Relaxed surfaces of AgNiVO4 (P4122)

Miller indices refer to the conventional cell with roughly a = 6.1 Å, c = 8.6 Å. A slab's termination, or an adsorbate's site, needn't be the most stable one. Unless it was free, the lattice is the bulk crystal's, which may come from another functional.

A (112) slab (16 Ag, 16 Ni, 64 O and 16 V atoms, net moment 32 μB), relaxed in r2SCAN:
112
Lattice="8.6036 0 0 0 12.1362 0 0 0 26.69" pbc="T T F"
O 4.134 3.468 7.29
O 5.699 0.801 7.443
Ag 3.537 1.226 7.369
O 5.529 5.943 7.565
O 5.162 9.671 7.593
Ni 6.967 9.905 7.685
O 1.511 0.807 7.876
O 7.468 8.119 8.106
V 4.545 4.607 8.366
Ag 1.082 5.249 8.544
O 7.769 11.391 8.499
Ag 0.999 8.251 8.594
V 6.678 0.732 8.749
V 6.561 6.713 8.724
O 7.557 2.252 8.939
O 3.137 5.432 8.931
O 3.166 11.009 8.913
O 3.158 8.269 8.952
V 4.18 9.661 8.995
Ni 1.217 11.414 9.03
Ni 0.899 2.04 9.063
O 7.649 5.467 9.097
O 5.458 3.979 9.697
O 5.668 0.461 10.123
Ag 3.285 0.986 10.08
O 5.554 7.06 10.06
Ni 7.493 3.788 10.269
Ni 3.028 6.817 10.343
O 0.72 0.62 10.44
O 0.923 3.51 10.401
O 5.225 9.813 10.44
Ag 7.594 9.804 10.4
O 1.248 9.972 10.498
O 1.052 6.854 10.671
Ag 5.204 2.376 11.506
O 2.843 5.079 11.646
Ag 5.183 5.29 11.722
O 3.298 8.358 11.659
O 7.634 5.159 11.825
O 7.437 7.97 11.817
Ni 5.375 8.304 11.82
V 2.29 9.817 11.846
Ni 5.297 11.364 11.829
V 8.441 0.82 11.919
O 7.562 2.341 11.879
V 1.879 3.696 11.863
V 8.542 6.666 11.942
O 2.899 2.309 12.012
O 3.216 11.305 11.962
O 7.331 11.662 12.017
O 0.999 0.702 13.176
O 1.324 9.597 13.231
O 5.118 9.803 13.227
Ni 3.11 0.697 13.334
O 0.891 3.847 13.308
Ag 7.57 9.822 13.337
O 5.193 0.587 13.382
Ni 7.412 3.737 13.356
Ag 3.268 6.748 13.353
O 5.301 3.732 13.514
O 0.817 6.768 13.463
O 5.625 6.973 13.459
O 7.201 2.125 14.678
O 3.029 4.908 14.673
O 7.518 5.265 14.728
V 4.24 9.904 14.748
V 6.181 0.738 14.827
O 3.26 2.093 14.811
V 4.139 3.614 14.771
V 6.592 6.753 14.844
Ni 0.995 5.206 14.861
Ni 1.073 8.266 14.87
O 3.136 8.6 14.873
O 3.332 11.412 14.865
O 7.6 8.212 15.031
Ag 0.881 11.281 14.968
O 7.144 11.491 15.044
Ag 0.903 2.059 15.184
O 5.354 9.717 16.019
O 5.022 3.814 16.25
O 5.55 6.599 16.192
O 0.924 6.757 16.25
O 5.225 0.924 16.289
Ag 3.292 6.766 16.29
Ni 7.33 9.753 16.347
Ni 3.191 0.646 16.421
Ag 7.587 3.448 16.61
O 1.366 3.973 16.567
O 1.252 9.51 16.63
O 1.156 0.455 16.993
Ni 5.201 2.394 17.627
O 3.347 11.104 17.593
Ni 5.519 5.156 17.66
V 8.482 6.91 17.695
O 7.459 8.302 17.738
O 3.255 2.182 17.751
O 7.468 5.561 17.777
O 7.439 11.138 17.759
V 2.376 3.702 17.941
V 2.259 9.857 17.966
Ag 5.301 8.32 18.096
Ag 5.384 11.321 18.146
O 3.467 5.179 18.191
V 0.244 11.963 18.324
O 3.166 8.452 18.584
O 5.813 3.627 18.814
Ni 2.665 6.665 19.005
O 0.86 6.899 19.097
O 1.227 10.627 19.125
O 1.398 3.633 19.247
Ag 7.839 3.208 19.321
O 8.436 0.966 19.4

A (110) slab (12 Ag, 12 Ni, 48 O and 12 V atoms, net moment 24 μB), relaxed in r2SCAN:
84
Lattice="8.5595 0 0 0 8.6036 0 0 0 29.1121" pbc="T T F"
O 4.118 0.937 7.708
O 2.302 7.666 7.708
V 3.21 0 8.641
Ag 2.032 3.304 8.998
Ag 4.388 5.299 8.998
O 4.719 3.225 9.215
O 1.701 5.379 9.215
O 6.652 1.088 9.343
O 8.327 7.516 9.343
O 1.887 1.203 9.394
O 4.533 7.401 9.394
Ni 0.023 0.865 9.463
Ni 6.396 7.739 9.463
V 5.425 2.071 10.183
V 0.994 6.532 10.183
O 4.193 1.032 10.928
O 2.226 7.572 10.928
Ag 0.022 3.298 11.051
Ag 6.398 5.306 11.051
O 0.102 0.87 11.438
Ni 2.162 1.186 11.378
O 6.272 2.946 11.419
O 0.148 5.658 11.419
Ni 4.257 7.418 11.378
O 6.318 7.733 11.438
O 2.351 3.213 11.568
O 4.069 5.39 11.568
V 7.49 0 12.42
V 3.21 4.302 12.565
Ag 4.307 0.979 13.381
O 6.682 1.139 13.394
O 8.297 7.464 13.394
Ag 2.113 7.625 13.381
O 1.922 1.363 13.473
Ni 6.443 3.221 13.492
O 4.355 3.384 13.541
O 2.065 5.22 13.541
Ni 8.536 5.383 13.492
O 4.498 7.241 13.473
O 8.488 3.327 13.61
O 6.491 5.276 13.61
V 1.07 2.368 14.556
V 5.35 6.236 14.556
O 2.211 3.327 15.502
O 4.208 5.276 15.502
O 0.218 1.363 15.639
Ni 4.256 3.221 15.62
O 6.344 3.384 15.571
O 0.075 5.22 15.571
Ni 2.163 5.383 15.62
O 6.201 7.241 15.639
Ag 6.392 0.979 15.731
O 4.017 1.139 15.718
O 2.402 7.464 15.718
Ag 0.027 7.625 15.731
V 7.49 4.302 16.547
V 3.21 0 16.692
O 8.348 3.213 17.544
O 6.631 5.39 17.544
O 2.038 0.87 17.674
Ni 8.537 1.186 17.734
O 4.428 2.946 17.693
O 1.992 5.658 17.693
Ni 6.442 7.418 17.734
O 4.382 7.733 17.674
Ag 2.118 3.298 18.061
Ag 4.302 5.306 18.061
O 6.506 1.032 18.184
O 8.473 7.572 18.184
V 5.274 2.071 18.929
V 1.145 6.532 18.929
Ni 2.117 0.865 19.649
Ni 4.303 7.739 19.649
O 0.253 1.203 19.718
O 6.167 7.401 19.718
O 4.047 1.088 19.769
O 2.373 7.516 19.769
O 5.98 3.225 19.897
O 0.439 5.379 19.897
Ag 0.108 3.304 20.114
Ag 6.311 5.299 20.114
V 7.49 0 20.471
O 6.582 0.937 21.405
O 8.397 7.666 21.405

A (210) slab (16 Ag, 16 Ni, 64 O and 16 V atoms, net moment 32 μB), relaxed in r2SCAN:
112
Lattice="8.5595 0 0 0 13.6035 0 0 0 26.526" pbc="T T F"
O 2.526 6.922 7.352
O 6.359 0.202 7.49
O 4.337 1.914 7.907
Ag 2.068 2.148 7.976
O 4.119 8.864 8.246
Ag 4.318 4.041 8.325
O 6.587 11.028 8.429
V 5.205 0.549 8.534
O 1.729 4.265 8.64
V 3.265 7.434 8.657
Ni 4.753 10.616 8.664
O 4.118 12.645 8.806
O 0.463 12.599 8.915
O 4.433 6.044 9.228
O 8.278 6.016 9.436
Ag 8.373 1.13 9.485
Ni 6.344 6.167 9.541
V 7.834 11.403 9.499
Ni 2.27 12.879 9.503
O 1.996 7.831 9.877
O 0.118 9.901 9.911
O 6.039 1.007 10.045
V 0.916 4.809 9.967
Ni 8.545 7.941 9.952
O 2.373 1.172 10.059
O 6.503 8.033 10.094
Ag 6.334 3.351 10.181
Ag 2.331 10.232 10.281
O 0.05 3.419 10.597
O 4.608 10.078 10.566
O 4.005 3.327 10.784
O 7.094 11.994 10.886
O 2.107 5.446 11.125
Ni 4.17 5.346 11.238
V 5.351 8.657 11.24
Ag 4.53 12.315 11.168
V 3.158 1.971 11.373
O 6.249 5.565 11.393
O 1.858 12.415 11.365
O 4.168 7.43 11.663
O 0.04 7.278 11.874
Ni 2.121 7.453 11.875
Ni 6.324 0.758 12.001
O 8.38 0.676 12.052
O 4.258 0.818 12.108
Ag 0.018 9.672 12.385
O 1.974 2.508 12.541
Ni 8.451 2.705 12.503
V 7.458 6.122 12.564
O 6.203 9.172 12.62
O 2.408 9.468 12.634
O 6.388 2.628 12.691
V 0.956 13.069 12.652
Ag 6.365 11.542 13.044
O 4.406 4.551 13.129
O 8.306 4.726 13.064
O 0.127 11.773 13.397
Ag 2.086 4.782 13.482
O 4.026 11.598 13.462
O 2.109 0.092 13.835
V 5.236 3.255 13.874
O 6.687 6.856 13.892
O 1.924 7.153 13.906
Ni 4.172 0.016 14.023
O 6.253 0.213 13.985
V 3.179 10.203 13.962
Ag 4.298 6.652 14.141
O 8.538 1.903 14.418
Ni 2.044 1.963 14.525
O 4.1 2.044 14.474
Ni 6.401 8.871 14.651
O 4.319 9.046 14.652
O 8.448 8.894 14.863
O 1.969 10.759 15.133
V 7.438 0.749 15.153
O 6.138 3.909 15.161
V 1.072 7.668 15.286
Ni 8.449 10.978 15.288
Ag 0.25 4.009 15.358
O 6.386 10.878 15.401
O 2.815 4.33 15.64
O 8.285 12.997 15.742
O 4.33 12.905 15.929
O 0.328 6.246 15.96
Ag 6.611 6.092 16.245
Ag 2.054 12.973 16.345
O 2.223 8.291 16.432
O 6.653 1.549 16.467
O 1.759 1.714 16.481
O 4.398 6.424 16.615
Ni 4.265 8.384 16.574
O 6.276 8.494 16.649
V 5.196 11.516 16.559
Ag 4.093 1.591 17.041
Ni 6.55 3.445 17.023
V 3.554 4.921 17.027
Ni 2.064 10.158 16.985
O 3.998 10.308 17.09
O 0.153 10.28 17.298
O 4.743 3.725 17.611
O 8.398 3.679 17.72
Ni 0.474 5.708 17.862
V 7.545 8.89 17.869
O 6.009 12.059 17.886
V 0.926 2.172 17.992
O 2.308 5.296 18.097
Ag 0.039 12.284 18.201
O 8.399 7.46 18.28
Ag 6.348 0.573 18.55
O 0.058 0.807 18.619
O 2.08 2.519 19.036
O 6.805 9.402 19.174

A (113) slab (20 Ag, 20 Ni, 80 O and 20 V atoms, net moment 40 μB), relaxed in r2SCAN with the first 63 atoms held:
140
Lattice="8.6036 0 0 4.3018 15.486 0 0 0 28.4459" pbc="T T F"
O 9.729 10.421 11.655
V 4.302 0.98 11.817
O 7.606 2.708 11.845
O 3.176 2.258 11.934
Ni 1.08 2.612 12.019
O 5.3 10.164 12.035
Ni 3.222 10.362 12.014
V 6.629 4.103 12.314
Ni 9.683 5.594 12.609
Ni 7.524 13.33 12.614
O 9.602 13.527 12.593
O 3.176 5.948 12.694
O 7.606 5.498 12.783
V 4.302 7.226 12.811
O 5.428 13.271 12.973
Ag 7.608 0.756 13.25
Ag 9.599 8.633 13.161
O 3.398 8.681 13.239
O 5.205 0.809 13.325
O 1.328 1.012 13.4
O 7.276 8.671 13.456
V 6.276 10.054 13.503
O 7.276 11.436 13.55
O 5.629 3.609 13.605
O 9.507 3.812 13.681
Ag 3.306 3.865 13.756
O 3.398 11.426 13.767
Ag 9.599 11.474 13.844
O 5.428 6.836 14.033
V 4.302 12.881 14.195
O 7.606 14.609 14.223
O 11.78 14.159 14.311
O 9.602 6.58 14.413
Ni 7.524 6.777 14.392
Ni 9.683 14.513 14.397
V 2.328 0.518 14.692
Ni 5.382 2.009 14.987
Ni 3.222 9.745 14.991
O 5.3 9.943 14.97
O 7.478 2.363 15.072
O 3.304 1.913 15.16
V 8.604 3.641 15.188
O 9.729 9.686 15.351
Ag 5.297 5.048 15.539
O 7.7 5.096 15.617
Ag 7.608 12.657 15.628
O 5.205 12.71 15.703
O 2.974 5.087 15.834
O 9.931 12.913 15.778
V 1.974 6.469 15.881
O 2.974 7.851 15.928
O 1.328 0.024 15.983
O 5.205 0.227 16.059
Ag 7.608 0.28 16.134
O 7.7 7.841 16.144
Ag 5.297 7.889 16.222
O 1.126 3.251 16.41
V 8.604 9.296 16.573
O 3.304 11.024 16.601
O 7.478 10.574 16.689
O 5.3 2.995 16.791
Ni 3.222 3.192 16.77
Ni 5.382 10.928 16.775
O 0.849 1.334 7.56
O 9.314 4.745 8.156
Ag 4.958 0.348 8.473
Ag 8.243 7.558 8.476
O 10.239 8.316 8.49
O 3.115 2.488 8.611
O 6.995 15.167 8.68
V 1.871 1.271 8.774
Ag 2.919 4.628 8.765
Ag 5.213 3.127 8.877
O 9.157 11.027 9.055
O 7.385 3.053 9.154
O 3.656 6.585 9.225
V 8.341 4.493 9.441
O 7.175 5.863 9.426
V 2.537 7.856 9.787
O 9.692 13.752 9.783
Ni 7.751 13.911 9.817
Ni 5.287 5.965 9.925
O 7.285 9.427 10.16
O 0.86 1.47 10.286
Ni 7.433 1.477 10.335
O 3.508 9.239 10.331
O 5.41 1.305 10.549
Ni 5.435 9.096 10.463
V 8.473 10.736 10.45
Ag 5.29 12.192 10.601
O 9.381 4.409 10.894
O 7.512 12.277 10.854
O 5.571 4.471 11.068
O 10.133 7.272 11.055
O 11.755 12.259 11.067
O 11.637 15.05 11.145
V 10.683 13.611 11.155
O 5.272 7.35 11.33
Ag 7.822 7.426 11.307
Ag 5.328 14.926 11.365
O 7.683 15.007 11.458
V 10.932 12.426 17.043
Ni 5.392 13.899 17.22
O 9.564 6.299 17.305
Ni 7.469 6.142 17.439
V 4.226 0.024 17.528
O 11.931 13.838 17.478
O 7.413 14.216 17.506
O 5.386 6.113 17.838
Ag 1.009 1.414 18.031
O 3.246 1.492 18.048
O 9.654 9.183 18.021
V 6.449 2.879 18.172
Ag 3.556 9.059 18.157
O 7.431 1.411 18.251
O 7.46 4.246 18.284
O 5.825 9.367 18.332
O 9.856 12.085 18.311
O 5.314 12.272 18.39
O 3.175 4.217 18.555
Ag 9.594 4.275 18.71
O 9.585 15.208 18.772
Ni 9.706 7.42 18.865
Ag 7.562 12.115 18.896
V 4.128 5.797 19.003
O 7.792 7.363 19.031
Ni 11.464 15.031 18.998
O 2.935 7.077 19.217
Ni 3.779 2.683 19.44
Ni 9.866 10.539 19.455
O 5.578 2.762 19.618
V 6.915 8.814 19.578
V 4.351 12.321 19.94
O 8.094 10.049 19.993
O 11.653 11.058 20.031
O 12.344 13.919 20.17
O 4.759 5.46 20.42
O 6.065 8.387 20.935
Ag 4.281 9.506 20.933
O 5.394 12.035 21.126

A (210) slab (16 Ag, 16 Ni, 64 O and 16 V atoms, net moment 32 μB), relaxed in r2SCAN:
112
Lattice="8.5595 0 0 0 13.6035 0 0 0 25.2404" pbc="T T F"
O 4.455 0.372 6.202
O 2.387 6.788 6.94
Ag 3.169 2.147 7.211
Ag 3.855 4.741 7.286
O 3.732 9.097 7.277
O 5.988 4.804 7.437
V 4.94 13.298 7.597
O 6.096 11.838 7.651
O 1.853 4.102 7.942
Ni 4.539 10.561 7.968
Ag 5.867 2.893 8.056
V 3.11 7.675 8.068
O 3.57 12.379 8.286
O 0.012 13.194 8.438
O 5.652 0.872 8.565
O 8.421 5.989 8.737
Ni 6.358 6.097 8.715
O 4.357 6.682 8.809
Ag 8.273 1.745 8.897
Ni 1.873 13.123 8.866
V 7.4 12.032 8.961
V 1.05 4.797 9.244
O 2.456 1.306 9.268
O 1.879 8.148 9.341
O 8.141 10.584 9.258
Ni 8.524 7.822 9.392
O 6.601 7.986 9.461
O 4.612 9.897 9.791
Ag 2.057 10.36 9.79
O 0.188 3.516 10.03
O 4.061 3.374 10.102
O 2.197 5.551 10.377
O 6.652 12.586 10.394
V 3.263 2.021 10.648
Ni 4.252 5.449 10.57
V 5.378 8.555 10.566
Ag 4.287 12.13 10.615
O 6.283 5.627 10.681
O 1.788 12.442 10.661
O 4.396 0.843 11.323
O 0.074 7.266 11.271
O 4.186 7.433 11.256
Ni 2.145 7.513 11.317
Ni 6.44 0.736 11.434
O 8.462 0.731 11.484
Ag 8.533 9.713 11.607
O 2.069 2.523 11.864
Ni 8.526 2.751 11.884
V 7.434 6.111 11.873
O 6.222 9.229 11.895
O 6.482 2.608 12.081
O 2.334 9.473 12.057
V 1.001 13.104 12.065
O 8.279 4.717 12.421
O 4.438 4.516 12.465
Ag 6.373 11.488 12.55
Ag 2.093 4.836 12.691
O 3.999 11.607 12.819
O 0.158 11.808 12.775
O 2.202 0.112 13.159
V 5.281 3.22 13.175
O 6.614 6.851 13.183
O 1.942 7.096 13.345
O 6.349 0.198 13.377
V 3.154 10.214 13.367
Ni 4.246 13.574 13.356
Ag 4.253 6.611 13.633
Ni 2.16 1.984 13.807
O 4.182 1.989 13.756
O 0.117 1.878 13.917
Ni 6.425 8.811 13.924
O 8.466 8.891 13.984
O 4.354 9.059 13.969
V 7.543 0.7 14.592
O 6.068 3.882 14.58
Ag 0.008 4.195 14.626
O 2.003 10.698 14.559
V 1.098 7.769 14.674
Ni 8.531 10.876 14.67
O 2.373 3.739 14.846
O 6.477 10.773 14.864
O 8.341 12.951 15.139
O 4.468 12.808 15.21
O 0.332 6.427 15.45
Ag 6.337 5.965 15.451
O 2.321 8.338 15.779
Ni 4.244 8.502 15.848
O 6.158 8.176 15.9
O 6.736 1.415 15.972
O 3.861 5.74 15.983
V 5.33 11.527 15.996
Ag 3.993 0.975 16.344
V 3.12 4.293 16.279
Ni 6.152 3.201 16.374
O 0.078 9.642 16.431
Ni 2.078 10.228 16.525
O 4.141 10.336 16.504
O 1.372 1.849 16.676
O 4.292 3.13 16.802
O 7.85 3.945 16.954
V 7.39 8.649 17.172
Ag 1.588 13.431 17.184
Ni 0.259 5.763 17.272
O 6.132 12.223 17.298
V 0.66 3.026 17.643
O 1.816 4.486 17.589
O 1.708 11.52 17.803
Ag 7.449 0.573 18.029
O 8.012 7.227 17.963
Ag 8.135 11.583 17.955
O 6.667 9.536 18.3
O 0.176 2.348 19.038

A (102) slab (12 Ag, 12 Ni, 48 O and 12 V atoms, net moment 24 μB), relaxed in r2SCAN with the first 36 atoms held:
84
Lattice="6.0837 0 0 0 14.8765 0 0 0 27.9607" pbc="T T F"
O 1.697 8.646 12.117
O 4.387 1.098 12.194
Ag 1.408 4.925 12.23
Ag 4.676 12.363 12.23
V 1.646 14.325 12.158
O 1.697 1.204 12.344
O 4.387 8.751 12.267
V 1.646 10.401 12.302
O 0.143 10.791 13.01
O 3.109 3.484 13.132
Ni 3.042 7.395 13.109
Ag 0 7.307 13.17
O 2.975 11.028 13.282
O 5.941 3.66 13.447
O 1.735 13.558 13.68
O 4.349 5.886 13.844
V 4.438 0.68 13.908
Ni 1.515 2.437 13.98
Ni 4.569 9.875 13.98
V 4.438 4.194 14.052
O 4.349 13.865 14.117
O 1.735 6.193 14.281
O 5.941 1.214 14.514
O 2.975 8.723 14.679
O 3.109 1.39 14.829
Ag 0 12.443 14.79
Ni 3.042 12.355 14.852
O 0.143 8.96 14.951
O 1.697 3.67 15.617
Ag 4.676 7.387 15.731
V 1.646 9.349 15.659
O 4.387 10.999 15.694
Ag 1.408 14.826 15.731
O 4.387 3.776 15.767
V 1.646 5.426 15.802
O 1.697 11.105 15.844
O 1.909 0.819 7.317
V 1.764 0.316 8.812
Ag 1.428 9.9 8.783
O 1.865 13.369 8.78
O 4.178 5.941 8.884
O 0.114 0.716 9.359
Ag 6.055 12.363 9.411
Ag 5.44 2.68 9.511
O 3.069 1.084 9.779
O 3.103 8.625 9.755
O 5.939 8.663 9.884
Ni 2.974 12.319 9.895
O 4.441 11.006 10.163
V 4.357 5.61 10.428
Ni 1.418 7.481 10.546
V 4.468 9.239 10.539
Ni 4.717 0.095 10.566
O 4.108 3.874 10.625
O 1.706 11.143 10.751
O 5.993 6.158 10.925
O 3.05 13.732 11.239
O 2.965 6.403 11.311
Ni 3.107 2.354 11.433
O 0.157 13.895 11.417
Ni 3.11 2.496 16.517
O 0.155 5.806 16.527
O 3.037 6.01 16.746
O 2.98 13.414 16.656
Ag 0.168 2.235 16.807
O 5.987 13.607 17.059
O 1.652 8.592 17.166
O 4.26 1.121 17.319
Ni 4.641 4.82 17.397
V 4.476 10.507 17.445
Ni 1.467 12.154 17.496
V 4.381 14.199 17.524
O 4.351 8.704 17.815
O 5.941 11.059 18.037
Ni 2.875 7.457 18.095
O 3.008 3.741 18.205
O 3.16 11.217 18.168
O 6.075 3.948 18.491
Ag 5.998 7.486 18.537
V 1.6 4.497 19.1
O 1.703 6.274 19.106
O 4.18 13.973 19.086
Ag 4.58 2.292 19.352
O 1.711 3.987 20.601

A (102) slab (20 Ag, 20 Ni, 80 O and 20 V atoms, net moment 40 μB), relaxed in r2SCAN with the first 36 atoms held:
140
Lattice="6.0837 0 0 0 14.8765 0 0 0 34.9614" pbc="T T F"
O 1.697 3.67 15.617
Ag 4.676 7.387 15.731
V 1.646 9.349 15.659
O 4.387 10.999 15.694
Ag 1.408 14.826 15.731
O 4.387 3.776 15.767
V 1.646 5.426 15.802
O 1.697 11.105 15.844
O 0.143 5.815 16.51
Ni 3.042 2.419 16.609
O 3.109 13.385 16.632
Ag 0 2.332 16.671
O 2.975 6.052 16.782
O 5.941 13.56 16.947
O 1.735 8.582 17.18
O 4.349 0.91 17.345
V 4.438 10.58 17.409
Ni 4.569 4.899 17.481
Ni 1.515 12.338 17.481
O 4.349 8.889 17.617
V 4.438 14.095 17.553
O 1.735 1.217 17.781
O 5.941 11.115 18.014
O 2.975 3.747 18.179
Ag 0 7.467 18.291
O 3.109 11.291 18.329
Ni 3.042 7.38 18.352
O 0.143 3.984 18.451
O 1.697 13.571 19.118
Ag 4.676 2.412 19.231
V 1.646 4.373 19.159
O 4.387 6.023 19.194
Ag 1.408 9.85 19.231
V 1.646 0.45 19.303
O 1.697 6.129 19.344
O 4.387 13.676 19.267
O 1.961 0.93 7.405
Ag 1.452 10.016 8.774
O 1.864 13.463 8.844
V 1.834 0.41 8.896
O 4.069 5.93 8.906
Ag 0.009 12.418 9.4
O 0.225 0.86 9.5
O 3.057 8.666 9.717
Ag 5.62 2.82 9.771
O 5.948 8.725 9.785
O 3.178 1.131 9.852
Ni 2.951 12.367 9.943
O 4.447 11.106 10.042
V 4.466 9.329 10.413
V 4.276 5.665 10.457
Ni 1.381 7.577 10.542
Ni 4.797 0.142 10.64
O 4.114 3.93 10.727
O 1.735 11.143 10.839
O 5.91 6.251 10.914
O 2.843 6.41 11.328
O 3.124 13.764 11.296
O 0.221 13.925 11.445
Ni 3.158 2.36 11.5
Ag 1.26 4.693 11.925
O 4.408 8.948 12.098
O 1.629 8.659 12.211
V 1.705 14.366 12.197
O 4.466 1.115 12.3
Ag 4.779 12.372 12.254
O 1.72 1.211 12.377
V 1.659 10.4 12.388
Ag 5.982 7.246 13.108
Ni 2.933 7.323 13.13
O 0.165 10.832 13.078
O 3.052 3.49 13.165
O 3.007 11.059 13.3
O 5.914 3.672 13.402
O 1.762 13.58 13.706
O 4.291 5.884 13.818
V 4.47 0.685 13.99
Ni 1.462 2.467 13.968
V 4.424 4.187 14.037
Ni 4.579 9.874 13.975
O 4.383 13.864 14.176
O 1.677 6.181 14.273
O 5.973 1.243 14.58
O 2.977 8.726 14.659
Ag 0.02 12.459 14.834
O 3.118 1.397 14.851
O 0.149 8.949 14.939
Ni 3.064 12.375 14.868
O 0.149 0.86 20.007
O 3.104 8.417 20.108
Ag 0.007 12.232 20.139
Ni 3.049 12.33 20.097
O 2.969 1.076 20.293
O 5.945 8.568 20.398
O 1.706 3.623 20.686
O 4.364 10.82 20.808
V 4.456 5.61 20.916
Ni 1.484 7.333 20.956
V 4.447 9.131 20.981
Ni 4.559 14.815 20.99
O 4.334 3.934 21.149
O 1.737 11.088 21.26
O 5.958 6.146 21.591
O 2.963 13.62 21.677
O 3.089 6.313 21.778
Ni 3.001 2.386 21.912
Ag 6.01 2.542 21.904
O 0.114 13.869 21.872
O 1.67 8.559 22.584
V 1.608 14.277 22.599
O 4.347 0.971 22.748
O 4.41 8.697 22.692
O 1.617 1.155 22.776
V 1.673 10.319 22.768
Ag 4.758 12.339 22.752
Ag 1.375 4.89 22.862
Ni 3.104 7.423 23.457
O 0.188 10.701 23.502
O 2.914 3.429 23.694
O 3.069 10.939 23.696
Ag 0.128 7.168 23.832
O 5.904 3.636 24.128
O 1.613 13.525 24.112
O 4.199 6.031 24.293
Ni 4.641 9.737 24.342
V 4.432 0.518 24.487
Ni 1.422 2.137 24.51
V 4.306 4.246 24.561
O 4.316 13.596 24.848
Ni 2.823 12.369 25.047
O 5.903 1.071 25.071
O 2.984 8.669 25.14
O 3.098 1.225 25.19
O 6.042 8.853 25.474
Ag 5.978 12.394 25.539
O 4.086 4.072 26.129
V 1.579 9.399 26.056
O 1.673 11.175 26.066
Ag 4.505 7.204 26.335
O 1.72 8.882 27.553

A (001) slab (8 Ag, 8 Ni, 32 O and 8 V atoms, net moment 16 μB), relaxed in r2SCAN with the first 28 atoms held:
56
Lattice="6.0837 0 0 0 6.0837 0 0 0 31.5037" pbc="T T F"
O 3.109 4.387 11.56
Ag 1.408 0 11.651
O 3.109 1.697 11.743
Ni 1.515 3.042 11.651
O 5.941 4.349 11.918
V 4.438 4.438 12.721
O 4.349 5.941 13.524
O 1.697 3.109 13.7
Ag 0 1.408 13.791
Ni 3.042 1.515 13.791
O 4.387 3.109 13.883
O 1.735 5.941 14.058
V 1.646 4.438 14.861
O 0.143 4.349 15.664
O 2.975 1.697 15.84
Ag 4.676 0 15.931
Ni 4.569 3.042 15.931
O 2.975 4.387 16.023
O 0.143 1.735 16.198
V 1.646 1.646 17.001
O 1.735 0.143 17.804
O 4.387 2.975 17.979
Ni 3.042 4.569 18.071
Ag 0 4.676 18.071
O 1.697 2.975 18.163
O 4.349 0.143 18.338
V 4.438 1.646 19.141
O 5.941 1.735 19.944
Ag 4.922 0.075 7.225
O 2.931 1.861 7.327
O 0.089 1.819 7.476
Ni 4.531 2.915 7.619
O 3.694 4.55 7.626
V 1.614 1.73 8.369
O 1.791 0.233 9.197
Ag 0.082 4.691 9.248
O 1.684 3.076 9.535
Ni 3.16 4.665 9.489
O 4.448 2.902 9.567
O 4.487 0.094 9.883
V 4.507 1.588 10.679
O 6.02 1.742 11.482
Ni 1.524 2.934 20.11
Ag 1.265 6.023 20.104
O 2.969 4.408 20.164
O 3.099 1.649 20.287
O 5.601 4.597 21.169
V 3.911 4.383 21.653
O 1.532 3.163 22.119
Ni 2.699 1.439 22.265
O 3.681 5.794 22.538
O 1.205 0.187 22.641
O 3.977 2.918 22.575
V 0.641 4.595 22.634
Ag 5.62 1.548 22.826
O 6.01 4.292 24.019

A (103) slab (16 Ag, 16 Ni, 64 O and 16 V atoms, net moment 32 μB), relaxed in r2SCAN with the first 52 atoms held:
112
Lattice="6.0837 0 0 0 20.1585 0 0 0 26.2935" pbc="T T F"
O 1.697 1.811 11.098
O 2.975 6.949 11.052
O 3.109 16.71 11.201
O 4.387 1.888 11.264
O 0.143 7.136 11.36
O 4.349 12.111 11.39
V 4.438 13.813 11.479
O 5.941 16.828 11.542
V 1.646 3.507 11.585
Ag 0 10.594 11.807
Ag 0 0.31 11.903
Ni 3.042 0.407 11.858
Ag 4.676 5.452 11.855
Ni 3.042 10.497 11.853
Ni 1.515 15.531 11.855
V 1.646 7.396 12.125
O 5.941 14.234 12.169
V 4.438 17.249 12.231
O 4.349 18.951 12.32
O 0.143 3.768 12.35
O 4.387 9.015 12.446
O 3.109 14.352 12.509
O 1.697 9.093 12.612
O 2.975 3.954 12.659
O 1.735 19.178 12.803
Ni 4.569 2.698 13.147
Ag 1.408 12.777 13.147
O 1.735 6.376 13.49
O 2.975 1.441 13.635
O 1.697 16.461 13.681
O 3.109 11.201 13.784
O 4.387 16.539 13.847
O 0.143 1.628 13.943
O 4.349 6.603 13.974
V 4.438 8.305 14.062
O 5.941 11.32 14.125
V 1.646 18.158 14.169
Ni 3.042 4.989 14.436
Ag 0 5.086 14.39
Ni 1.515 10.023 14.438
Ni 3.042 15.057 14.441
Ag 4.676 20.102 14.438
Ag 0 14.96 14.486
V 1.646 1.888 14.708
O 5.941 8.726 14.752
V 4.438 11.741 14.814
O 4.349 13.443 14.903
O 0.143 18.418 14.933
O 4.387 3.507 15.03
O 3.109 8.844 15.092
O 1.697 3.585 15.195
O 2.975 18.605 15.242
O 4.171 19.672 7.462
O 1.713 9.514 7.564
Ag 1.427 3.58 8.035
O 1.72 7.025 8.648
O 2.825 12.423 8.552
O 3.094 2.124 8.765
O 0.174 12.505 8.829
O 4.359 17.344 8.844
O 5.93 2.198 8.906
V 4.396 19.126 8.932
V 1.612 8.822 8.979
Ag 4.57 11.097 8.979
Ag 5.967 5.898 9.087
Ag 0.033 15.961 9.053
Ni 1.442 0.892 9.358
Ni 2.898 5.797 9.499
Ni 3.177 15.916 9.455
O 5.989 19.721 9.504
V 4.453 2.638 9.638
O 4.374 4.449 9.564
O 6.068 9.203 9.619
V 1.607 12.852 9.563
O 4.379 14.514 9.936
O 1.659 14.752 9.9
O 2.977 19.791 9.917
O 3.045 9.401 9.962
O 1.667 4.486 10.173
Ag 1.369 18.136 10.348
Ni 4.639 8.296 10.627
O 1.745 11.823 11.013
Ni 4.65 17.336 15.619
O 1.729 13.444 15.706
Ag 1.352 7.286 15.884
O 1.653 0.902 16.074
O 3.114 16.104 16.281
O 2.968 5.738 16.391
O 1.551 10.653 16.447
O 4.299 11.045 16.442
O 0.082 16.367 16.544
O 4.366 0.886 16.715
V 4.482 2.72 16.67
O 5.962 5.791 16.829
Ni 2.88 19.797 16.812
Ni 3.158 9.498 16.873
Ni 1.467 4.313 17.01
V 1.449 12.401 16.984
Ag 6.019 19.719 17.231
Ag 0.023 9.331 17.3
Ag 4.73 14.737 17.27
V 1.671 16.721 17.274
O 5.948 3.144 17.354
V 4.376 6.335 17.395
O 3.162 3.292 17.502
O 4.306 8.164 17.547
O 1.755 18.461 17.641
O 6.044 12.823 17.744
Ni 4.34 12.264 17.937
O 2.6 12.522 18.236
O 1.724 15.933 18.652
O 4.157 5.786 18.859
